Relaxed structures: Pm-3m Ti3AlN(100) on Fm-3m TiN(100)

1 cell of Ti3AlN(100) on 2 of TiN(100), with [001] along [001]; the film is strained by +3.0% and +3.0% in the plane and −2.6% along its normal. The learned potential PET-MAD placed the film on the substrate, for up to three pairs of terminations. DFT then relaxed up to 6 Å on each side of the interface, with the rest of the substrate held and the rest of the film rigid, and the same atoms of each slab alone.

The strained slab of Pm-3m Ti3AlN(100) alone (3 Al, 3 N and 9 Ti atoms), relaxed in r2SCAN+rVV10:
15
Lattice="2.9929 2.9929 0 -2.9929 2.9929 0 0 0 24" pbc="T T F"
N 0.002 5.978 6.973
Ti -1.496 4.483 7.292
Ti 1.498 4.482 7.291
Al 0.001 2.987 9.083
Ti 0.001 5.979 9.094
Ti -1.494 4.484 11.082
Ti 1.497 4.484 11.083
N 0.001 5.981 11.074
Al 0.002 2.987 13.069
Ti 0.001 5.981 13.082
Ti -1.497 4.481 15.049
Ti 1.497 4.486 15.051
N -0.002 5.979 15.088
Al 0.001 2.988 16.937
Ti 0.002 5.982 17.028

The interface (3 Al, 15 N and 21 Ti atoms), relaxed in r2SCAN+rVV10:
39
Lattice="2.9929 2.9929 0 -2.9929 2.9929 0 0 0 35.84" pbc="T T F"
N -2.991 2.993 6.584
N 0.001 2.993 6.584
Ti -1.496 4.487 6.766
Ti 1.497 4.487 6.766
N -1.497 4.488 8.747
N 1.496 4.488 8.747
Ti -0.002 2.991 8.767
Ti 2.991 2.991 8.767
Ti 1.494 1.496 10.847
Ti 1.494 4.489 10.847
N 0 2.992 10.877
N 0 5.984 10.877
N 1.495 1.496 12.972
Ti -0.002 2.992 12.99
Ti 2.991 2.992 12.99
N 1.495 4.489 12.956
Ti 1.494 1.495 15.129
N -0.001 2.993 15.1
N 2.992 2.991 15.1
Ti 1.496 4.488 15.065
N 1.495 1.495 17.219
Ti -0.001 2.992 17.154
Ti 2.992 2.992 17.154
N 1.495 4.488 17.214
Al 1.496 4.488 19.238
Ti -1.497 4.488 19.256
Ti 0 2.991 21.122
Ti 0 5.984 21.122
N -1.496 4.487 21.268
Ti -1.496 4.487 23.219
Al 1.497 4.487 23.214
Ti -0.002 2.991 25.194
N -1.496 4.489 25.216
Ti 0.002 5.982 25.191
Al -1.495 1.494 27.209
Ti 1.495 1.495 27.202
Ti 0.002 2.986 29.007
Ti -0.002 5.981 29.01
N -1.495 4.483 29.329

The strained slab of Pm-3m Ti3AlN(100) alone (3 Al, 3 N and 9 Ti atoms), relaxed in r2SCAN+rVV10:
15
Lattice="2.9929 2.9929 0 -2.9929 2.9929 0 0 0 24" pbc="T T F"
Ti -1.491 4.478 6.941
Al 1.503 4.479 7.006
N -1.489 4.48 8.891
Ti 0.006 2.983 8.968
Ti 0.007 5.976 8.969
Ti -1.489 4.48 10.901
Al 1.504 4.48 10.915
Ti 0.005 2.984 12.893
N -1.49 4.482 12.916
Ti 0.008 5.975 12.891
Ti -1.491 4.48 14.901
Al 1.505 4.48 14.909
Ti 0.009 2.979 16.706
Ti 0.005 5.974 16.709
N -1.488 4.476 17.029
